Relaxed surfaces of TiTa3S6 (Pmma)

Miller indices refer to the conventional cell with roughly a = 12.5 Å, b = 9.9 Å, c = 5.7 Å. A slab's termination, or an adsorbate's site, needn't be the most stable one. Unless it was free, the lattice is the bulk crystal's, which may come from another functional.

A (100) slab (48 S, 24 Ta and 8 Ti atoms), relaxed in r2SCAN+rVV10:
80
Lattice="5.7378 0 0 0 19.7728 0 0 0 27.4229" pbc="T T F"
Ti 0.051 6.615 7.602
Ti 0.051 16.501 7.602
S 3.827 0.006 9.022
S 0.962 1.632 9.037
S 3.835 3.278 8.999
S 0.992 4.937 9.021
S 3.842 6.608 9.011
S 3.827 9.892 9.022
S 0.962 11.518 9.037
S 3.835 13.164 8.999
S 0.992 14.823 9.021
S 3.842 16.494 9.011
S 0.976 8.27 9.054
S 0.976 18.156 9.054
Ta 5.685 0.018 10.619
Ta 2.88 1.65 10.6
Ta 5.726 3.28 10.561
Ta 2.946 4.934 10.58
Ta 0.009 6.594 10.617
Ta 2.913 8.256 10.619
Ta 5.685 9.904 10.619
Ta 2.88 11.537 10.6
Ta 5.726 13.166 10.561
Ta 2.946 14.821 10.58
Ta 0.009 16.48 10.617
Ta 2.913 18.143 10.619
S 3.817 0.011 12.19
S 0.955 1.655 12.181
S 3.842 3.293 12.179
S 1.022 4.928 12.157
S 3.83 6.587 12.196
S 0.964 8.258 12.188
S 3.817 9.897 12.19
S 0.955 11.542 12.181
S 3.842 13.18 12.179
S 1.022 14.814 12.157
S 3.83 16.473 12.196
S 0.964 18.145 12.188
Ti 5.734 3.318 13.714
Ti 0.002 6.568 13.714
Ti 5.734 13.205 13.714
Ti 0.002 16.455 13.714
S 4.772 1.628 15.238
S 1.909 3.297 15.231
S 1.898 6.593 15.244
S 4.781 8.233 15.244
S 1.92 9.876 15.234
S 4.772 11.514 15.238
S 1.909 13.184 15.231
S 1.898 16.479 15.244
S 4.781 18.12 15.244
S 1.92 19.763 15.234
S 4.715 4.962 15.269
S 4.715 14.848 15.269
Ta 2.825 1.628 16.806
Ta 5.73 3.292 16.808
Ta 2.79 4.954 16.844
Ta 2.855 8.236 16.824
Ta 0.053 9.869 16.806
Ta 2.825 11.515 16.806
Ta 5.73 13.178 16.808
Ta 2.79 14.84 16.844
Ta 2.855 18.122 16.824
Ta 0.053 19.755 16.806
Ta 0.013 6.608 16.863
Ta 0.013 16.494 16.863
S 4.763 1.616 18.372
S 1.898 3.278 18.414
S 4.744 4.952 18.4
S 1.903 6.609 18.426
S 4.775 8.255 18.387
S 1.91 9.88 18.403
S 4.763 11.502 18.372
S 1.898 13.164 18.414
S 4.744 14.839 18.4
S 1.903 16.496 18.426
S 4.775 18.141 18.387
S 1.91 19.766 18.403
Ti 5.688 3.276 19.82
Ti 5.688 13.162 19.82

A (100) slab (48 S, 24 Ta and 8 Ti atoms), relaxed in r2SCAN+rVV10 with the first 40 atoms held:
80
Lattice="5.7378 0 0 0 19.7728 0 0 0 25.884" pbc="T T F"
Ta 5.671 0 10.581
Ta 2.89 1.629 10.581
Ta 5.731 3.289 10.581
Ta 2.961 4.943 10.581
Ta 5.731 6.598 10.581
Ta 2.89 8.257 10.581
Ta 5.671 9.886 10.581
Ta 2.89 11.516 10.581
Ta 5.731 13.175 10.581
Ta 2.961 14.83 10.581
Ta 5.731 16.484 10.581
Ta 2.89 18.143 10.581
S 1.023 4.943 12.149
S 1.023 14.83 12.149
S 3.815 0 12.168
S 0.952 1.634 12.155
S 3.832 3.28 12.173
S 3.832 6.607 12.173
S 0.952 8.253 12.155
S 3.815 9.886 12.168
S 0.952 11.52 12.155
S 3.832 13.166 12.173
S 3.832 16.493 12.173
S 0.952 18.139 12.155
Ti 0 3.305 13.711
Ti 0 6.581 13.711
Ti 0 13.192 13.711
Ti 0 16.467 13.711
S 1.923 0 15.254
S 4.786 1.634 15.268
S 1.906 3.28 15.25
S 4.715 4.943 15.274
S 1.906 6.607 15.25
S 4.786 8.253 15.268
S 1.923 9.886 15.254
S 4.786 11.52 15.268
S 1.906 13.166 15.25
S 4.715 14.83 15.274
S 1.906 16.493 15.25
S 4.786 18.139 15.268
Ti 5.737 3.523 7.513
Ti 5.737 6.364 7.513
Ti 5.737 13.409 7.513
Ti 5.737 16.25 7.513
S 3.813 0 8.985
S 0.944 1.651 8.966
S 3.825 3.28 8.982
S 3.825 6.607 8.982
S 0.944 8.235 8.966
S 3.813 9.886 8.985
S 0.944 11.538 8.966
S 3.825 13.166 8.982
S 3.825 16.493 8.982
S 0.944 18.121 8.966
S 1.07 4.943 9.065
S 1.07 14.83 9.065
Ta 0.055 0 16.839
Ta 2.85 1.645 16.834
Ta 2.85 8.241 16.834
Ta 0.055 9.886 16.839
Ta 2.85 11.532 16.834
Ta 2.85 18.127 16.834
Ta 5.735 3.303 16.871
Ta 2.797 4.943 16.856
Ta 5.735 6.583 16.871
Ta 5.735 13.189 16.871
Ta 2.797 14.83 16.856
Ta 5.735 16.47 16.871
S 1.924 0 18.403
S 4.772 1.636 18.381
S 1.899 3.283 18.407
S 4.744 4.943 18.401
S 1.899 6.603 18.407
S 4.772 8.251 18.381
S 1.924 9.886 18.403
S 4.772 11.522 18.381
S 1.899 13.169 18.407
S 4.744 14.83 18.401
S 1.899 16.49 18.407
S 4.772 18.137 18.381

A (210) slab (96 S, 48 Ta and 16 Ti atoms), relaxed in r2SCAN+rVV10 with the first 60 atoms held:
160
Lattice="5.7378 0 0 0 46.8097 0 0 0 25.4935" pbc="T T F"
S 4.715 0.01 10.974
S 1.923 5.875 10.995
S 1.023 11.712 10.974
S 3.815 17.577 10.995
S 4.715 23.415 10.974
S 1.923 29.28 10.995
S 1.023 35.117 10.974
S 3.815 40.982 10.995
Ta 0.007 2.247 11.414
Ta 5.731 13.949 11.414
Ta 0.007 25.652 11.414
Ta 5.731 37.354 11.414
S 3.832 10.295 11.844
S 1.906 21.997 11.844
S 3.832 33.699 11.844
S 1.906 45.402 11.844
S 4.786 4.488 11.858
S 0.952 16.19 11.858
S 4.786 27.893 11.858
S 0.952 39.595 11.858
Ta 2.777 0.849 12.299
Ta 2.961 12.552 12.299
Ta 2.777 24.254 12.299
Ta 2.961 35.957 12.299
S 0.952 8.913 12.74
S 4.786 20.616 12.74
S 0.952 32.318 12.74
S 4.786 44.02 12.74
S 1.906 3.106 12.754
S 3.832 14.809 12.754
S 1.906 26.511 12.754
S 3.832 38.214 12.754
Ta 5.731 11.154 13.184
Ta 0.007 22.856 13.184
Ta 5.731 34.559 13.184
Ta 0.007 46.261 13.184
S 4.715 1.688 13.624
S 3.815 7.526 13.603
S 1.023 13.391 13.624
S 1.923 19.228 13.603
S 4.715 25.093 13.624
S 3.815 30.931 13.603
S 1.023 36.796 13.624
S 1.923 42.633 13.603
Ti 0 3.908 14.068
Ta 2.89 9.752 14.072
Ti 0 15.61 14.068
Ta 2.848 21.454 14.072
Ti 0 27.313 14.068
Ta 2.89 33.157 14.072
Ti 0 39.015 14.068
Ta 2.848 44.859 14.072
S 1.906 0.296 14.534
S 0.952 6.153 14.488
S 3.832 11.998 14.534
S 4.786 17.856 14.488
S 1.906 23.7 14.534
S 0.952 29.558 14.488
S 3.832 35.403 14.534
S 4.786 41.26 14.488
S 4.726 5.852 7.39
S 1.013 17.555 7.39
S 4.726 29.257 7.39
S 1.013 40.96 7.39
S 5.037 10.104 8.1
S 0.702 21.808 8.102
S 5.037 33.509 8.1
S 0.702 45.212 8.102
Ta 0.115 7.803 8.25
Ta 5.626 19.506 8.249
Ta 0.115 31.208 8.25
Ta 5.626 42.911 8.249
S 1.912 4.259 8.271
S 3.825 15.963 8.271
S 1.912 27.664 8.271
S 3.825 39.368 8.271
Ti 0.044 0.503 8.898
Ta 2.835 6.428 8.901
Ti 5.694 12.205 8.897
Ta 2.904 18.132 8.901
Ti 0.044 23.908 8.898
Ta 2.835 29.833 8.901
Ti 5.694 35.61 8.897
Ta 2.904 41.537 8.901
S 2.098 8.735 9.1
S 3.641 20.438 9.096
S 2.098 32.139 9.1
S 3.641 43.843 9.096
S 4.797 2.799 9.155
S 0.941 14.502 9.154
S 4.797 26.204 9.155
S 0.941 37.906 9.154
Ta 0.05 5.07 9.638
Ta 5.687 16.773 9.638
Ta 0.05 28.475 9.638
Ta 5.687 40.178 9.638
S 1.918 1.419 10.054
S 3.82 13.122 10.054
S 1.918 24.824 10.054
S 3.82 36.527 10.054
S 4.758 7.264 10.269
S 0.98 18.968 10.268
S 4.758 30.669 10.269
S 0.98 42.372 10.268
Ti 0.042 9.529 10.437
Ti 5.695 21.232 10.438
Ti 0.042 32.934 10.437
Ti 5.695 44.637 10.438
Ta 2.856 3.663 10.501
Ta 2.882 15.364 10.502
Ta 2.856 27.068 10.501
Ta 2.882 38.769 10.502
Ta 5.662 8.342 14.977
Ta 0.076 20.043 14.977
Ta 5.662 31.747 14.977
Ta 0.076 43.448 14.977
S 3.741 4.709 15.054
S 1.998 16.412 15.052
S 3.741 28.114 15.054
S 1.998 39.817 15.052
S 0.942 10.587 15.414
S 4.796 22.29 15.414
S 0.942 33.992 15.414
S 4.796 45.694 15.414
Ti 5.549 1.251 15.823
Ta 2.865 6.912 15.819
Ti 0.192 12.954 15.826
Ta 2.873 18.614 15.819
Ti 5.549 24.656 15.823
Ta 2.865 30.317 15.819
Ti 0.192 36.359 15.826
Ta 2.873 42.019 15.819
S 3.783 9.152 16.311
S 1.954 20.854 16.311
S 3.783 32.557 16.311
S 1.954 44.259 16.311
S 0.914 3.39 16.395
S 4.822 15.091 16.395
S 0.914 26.794 16.395
S 4.822 38.495 16.395
Ta 5.571 5.611 16.526
Ta 0.167 17.311 16.525
Ta 5.571 29.015 16.526
Ta 0.167 40.716 16.525
Ta 3.158 3.796 17.085
Ta 2.576 15.496 17.083
Ta 3.158 27.201 17.085
Ta 2.576 38.901 17.083
S 0.924 7.67 17.194
S 4.814 19.371 17.194
S 0.924 31.075 17.194
S 4.814 42.776 17.194
S 3.977 1.716 17.621
S 1.761 13.418 17.626
S 3.977 25.121 17.621
S 1.761 36.823 17.626
S 3.709 5.892 18.108
S 2.029 17.593 18.108
S 3.709 29.297 18.108
S 2.029 40.997 18.108

A (001) slab (96 S, 48 Ta and 16 Ti atoms, net moment 1.3 μB), relaxed in r2SCAN+rVV10:
160
Lattice="15.9551 0 0 -3.703 15.5194 0 0 0 26.3339" pbc="T T F"
Ta 5.52 1.94 7.682
Ta 7.576 4.544 7.696
Ta 9.607 7.116 7.701
Ta 11.646 9.7 7.68
Ta -2.269 12.283 7.701
Ta -0.238 14.856 7.696
S 9.908 4.785 8.247
S 7.27 6.868 8.247
S 0.068 12.531 8.247
S -2.57 14.614 8.247
S 3.193 1.675 8.308
S 7.848 2.204 8.308
S 5.237 4.265 8.308
S 11.948 7.378 8.304
S 9.318 9.455 8.304
S -1.981 9.945 8.304
S 11.344 12.021 8.304
S 2.1 15.134 8.308
S 1.854 4.835 9.289
S -0.591 6.764 9.261
S 7.928 12.635 9.261
S 5.484 14.565 9.289
S 11.262 1.619 9.358
S -0.221 2.261 9.358
S 13.33 4.201 9.357
S 3.876 7.45 9.358
S 1.431 9.338 9.357
S 5.907 10.061 9.357
S 3.462 11.949 9.358
S 9.962 15.199 9.357
Ta 4.485 0.628 10.205
Ta 6.556 3.252 10.205
Ta 8.591 5.829 10.169
Ta 10.611 8.389 10.202
Ta 12.681 11.01 10.202
Ta -1.253 13.57 10.169
Ti 9.1 1.322 10.267
Ti 1.941 2.558 10.267
Ti 4.088 5.278 10.267
Ti 13.137 6.428 10.274
Ti -0.78 9.009 10.274
Ti 8.118 10.39 10.274
Ti 10.156 12.972 10.274
Ti 3.249 14.121 10.267
Ta 13.498 1.94 10.419
Ta -0.412 4.509 10.363
Ta 1.645 7.114 10.363
Ta 3.669 9.7 10.419
Ta 5.693 12.285 10.363
Ta 7.749 14.89 10.363
S 2.235 0.298 11.223
S 8.805 3.582 11.223
S 6.355 5.516 11.223
S 10.832 6.131 11.216
S 8.364 8.079 11.216
S -1.027 11.32 11.216
S 12.461 13.268 11.216
S 0.983 13.883 11.223
S 6.756 0.964 11.263
S 4.285 2.915 11.263
S 12.879 8.726 11.265
S 10.413 10.673 11.265
S 10.199 0.369 12.249
S 0.842 3.511 12.249
S 2.906 6.126 12.249
S 4.431 13.273 12.249
S 14.733 0.956 12.256
S 12.262 2.923 12.256
S 14.296 5.511 12.251
S 0.38 8.095 12.251
S 4.912 8.726 12.256
S 2.425 10.673 12.256
S 6.957 11.305 12.251
S 8.997 13.888 12.251
Ta 0.626 5.804 13.104
Ta 6.711 13.596 13.104
Ta 12.472 0.651 13.173
Ta 5.52 1.94 13.235
Ta 14.524 3.229 13.173
Ta 7.567 4.533 13.168
Ta 9.608 7.117 13.16
Ta 2.653 8.403 13.173
Ta 11.646 9.7 13.226
Ta 4.684 10.996 13.173
Ta -2.27 12.282 13.16
Ta -0.23 14.866 13.168
S 3.236 1.627 14.089
S 7.805 2.252 14.089
S 5.294 4.234 14.089
S 9.829 4.849 14.081
S 7.35 6.806 14.081
S 11.884 7.413 14.083
S 9.366 9.4 14.083
S -2.029 9.999 14.083
S 11.408 11.987 14.083
S -0.013 12.593 14.081
S -2.491 14.55 14.081
S 2.043 15.165 14.089
S 11.26 1.639 15.114
S -0.219 2.241 15.114
S 13.285 4.194 15.118
S 1.852 4.836 15.081
S -0.612 6.781 15.06
S 3.896 7.453 15.114
S 1.426 9.383 15.118
S 5.911 10.016 15.118
S 3.442 11.947 15.114
S 7.949 12.618 15.06
S 5.485 14.564 15.081
S 10.007 15.205 15.118
Ta 8.598 5.839 15.918
Ta -1.261 13.561 15.918
Ta 4.492 0.638 15.973
Ta 6.548 3.242 15.973
Ta 10.618 8.397 15.975
Ta 12.674 11.002 15.975
Ti 8.99 1.402 16.076
Ti 2.05 2.478 16.076
Ta -0.421 4.503 16.129
Ti 4.191 5.19 16.076
Ti 13.057 6.508 16.053
Ta 1.648 7.124 16.129
Ti -0.877 9.068 16.053
Ti 8.215 10.331 16.053
Ta 5.689 12.275 16.129
Ti 10.235 12.891 16.053
Ti 3.146 14.209 16.076
Ta 7.759 14.896 16.129
Ta 13.498 1.94 16.166
Ta 3.669 9.7 16.166
S 2.267 0.299 16.982
S 8.774 3.581 16.982
S 6.361 5.485 16.982
S 10.841 6.174 16.972
S 8.404 8.098 16.972
S -1.066 11.302 16.972
S 12.452 13.225 16.972
S 0.977 13.914 16.982
S 6.747 0.971 17.057
S 4.293 2.908 17.057
S 12.861 8.74 17.073
S 10.431 10.659 17.073
S 10.149 0.393 18.035
S 0.892 3.486 18.035
S 14.244 5.562 18.028
S 2.942 6.083 18.035
S 0.319 8.133 18.028
S 7.019 11.266 18.028
S 4.396 13.316 18.035
S 9.048 13.837 18.028
S 14.822 0.894 18.069
S 12.173 2.986 18.069
S 4.993 8.654 18.069
S 2.344 10.745 18.069
Ta 12.496 0.667 18.64
Ta 14.5 3.213 18.64
Ta 2.663 8.429 18.64
Ta 4.675 10.97 18.64
Ta 0.616 5.811 18.657
Ta 6.721 13.588 18.657

A (310) slab (96 S, 48 Ta and 16 Ti atoms, net moment 4.2 μB), relaxed in r2SCAN+rVV10 with the first 101 atoms held:
160
Lattice="5.7378 0 0 0 32.1946 0 0 0 33.1875" pbc="T T F"
Ti 0 10.934 11.783
S 3.815 14.579 11.919
S 4.715 30.684 11.937
Ta 2.848 2.152 12.092
Ta 5.731 18.227 12.102
S 4.786 5.771 12.274
S 3.832 21.902 12.278
S 0.952 13.079 12.566
S 1.906 29.142 12.562
Ta 0.007 0.624 12.738
Ta 2.89 16.698 12.748
S 1.923 4.271 12.921
S 1.023 20.361 12.904
Ti 0 7.916 13.057
S 3.832 11.556 13.191
S 4.786 27.633 13.218
Ta 5.671 15.197 13.381
Ta 2.777 31.294 13.381
S 4.786 2.761 13.544
S 3.832 18.837 13.572
Ti 0 22.477 13.706
S 1.923 26.123 13.842
S 1.023 10.033 13.859
Ta 2.89 13.696 14.015
Ta 0.007 29.77 14.025
S 1.906 1.251 14.201
S 0.952 17.314 14.196
S 3.832 8.491 14.485
S 4.786 24.623 14.489
Ta 5.731 12.167 14.661
Ta 2.848 28.241 14.67
S 3.815 15.814 14.844
S 4.715 31.904 14.826
Ti 0 19.46 14.98
S 0.952 6.981 15.141
S 1.906 23.1 15.113
Ta 2.961 10.643 15.304
Ta 0.067 26.74 15.304
S 0.952 14.304 15.467
S 1.906 30.381 15.495
Ti 0 1.826 15.629
S 3.815 5.471 15.764
S 4.715 21.576 15.782
Ta 5.731 9.119 15.948
Ta 2.848 25.239 15.938
S 3.832 12.795 16.124
S 4.786 28.857 16.119
S 0.952 3.972 16.412
S 1.906 20.034 16.408
Ta 2.89 7.59 16.593
Ta 0.007 23.71 16.583
S 1.023 11.253 16.749
S 1.923 27.358 16.767
Ti 0 31.003 16.903
S 3.832 2.448 17.036
S 4.786 18.525 17.064
Ta 5.671 6.089 17.227
Ta 2.777 22.186 17.227
S 3.832 9.729 17.418
S 4.786 25.848 17.39
Ti 0 13.369 17.551
S 1.023 0.925 17.705
S 1.923 17.015 17.687
Ta 2.89 4.588 17.861
Ta 0.007 20.662 17.871
S 0.952 8.206 18.042
S 1.906 24.338 18.046
S 4.786 15.515 18.335
S 3.832 31.578 18.33
Ta 5.731 3.059 18.506
Ta 2.848 19.133 18.516
S 3.815 6.706 18.69
S 4.715 22.796 18.672
Ti 0 10.352 18.825
S 1.906 13.992 18.959
S 0.952 30.068 18.987
Ta 2.961 1.535 19.15
Ta 0.067 17.632 19.15
S 0.952 5.196 19.313
S 1.906 21.273 19.341
Ti 0 24.913 19.474
S 4.715 12.468 19.628
S 3.815 28.558 19.61
Ta 5.731 0.011 19.793
Ta 2.848 16.131 19.784
S 3.832 3.687 19.969
S 4.786 19.75 19.965
S 1.906 10.927 20.253
S 0.952 27.058 20.257
Ta 0.007 14.602 20.429
Ta 2.89 30.677 20.439
S 1.023 2.145 20.595
S 1.923 18.25 20.612
Ti 0 21.895 20.748
S 4.786 9.417 20.909
S 3.832 25.535 20.882
Ta 2.777 13.078 21.073
Ta 5.671 29.176 21.073
S 4.786 16.74 21.236
S 3.832 0.622 21.263
Ti 0 4.262 21.397
S 1.085 25.515 7.525
Ti 0.048 20.025 8.022
S 3.867 23.817 8.106
S 0.973 22.241 8.699
Ta 5.659 27.272 8.676
S 0.722 29.57 8.856
Ti 5.726 17.175 9.216
Ta 2.952 25.81 9.159
S 4.749 4.828 9.312
S 3.843 20.677 9.329
Ta 5.721 24.369 9.6
S 3.666 28.063 9.66
S 1.918 3.083 9.961
S 1.037 19.176 10.05
Ti 0.046 31.511 9.974
Ta 2.916 22.822 10.176
Ta 0.168 6.638 10.436
S 4.787 1.529 10.603
S 3.828 17.599 10.636
S 1.005 26.421 10.598
S 5.076 8.914 10.746
Ta 0.001 21.301 10.809
Ta 2.823 5.131 10.902
S 3.872 24.872 11.149
Ti 5.708 28.628 11.078
S 1.917 0.021 11.266
S 0.95 16.095 11.267
Ta 0.057 3.684 11.424
S 2.101 7.372 11.53
Ta 2.971 19.759 11.456
S 0.986 23.398 11.645
S 1.925 7.915 21.494
Ta 5.736 11.565 21.745
S 0.944 24.025 21.718
Ta 2.876 27.627 21.743
S 1.899 15.212 21.86
S 0.95 31.301 21.897
S 4.759 6.409 22.001
Ta 5.688 26.222 22.292
S 2.013 4.872 22.407
Ta 2.864 9.991 22.36
S 4.744 13.673 22.486
S 3.808 29.763 22.544
S 4.054 22.396 22.604
Ti 0.181 1.36 22.682
Ta 3.061 24.443 22.71
Ta 0.056 8.445 22.981
S 1.909 12.119 23.161
S 0.949 28.224 23.175
Ta 2.849 6.893 23.533
S 4.773 3.357 23.559
S 4.793 10.562 23.793
S 3.809 26.405 23.904
Ta 0.148 5.532 23.972
Ta 2.511 3.606 24.269
S 1.938 8.997 24.434
S 1.718 1.466 24.534
S 4.778 7.391 25.024
S 1.984 5.497 25.62
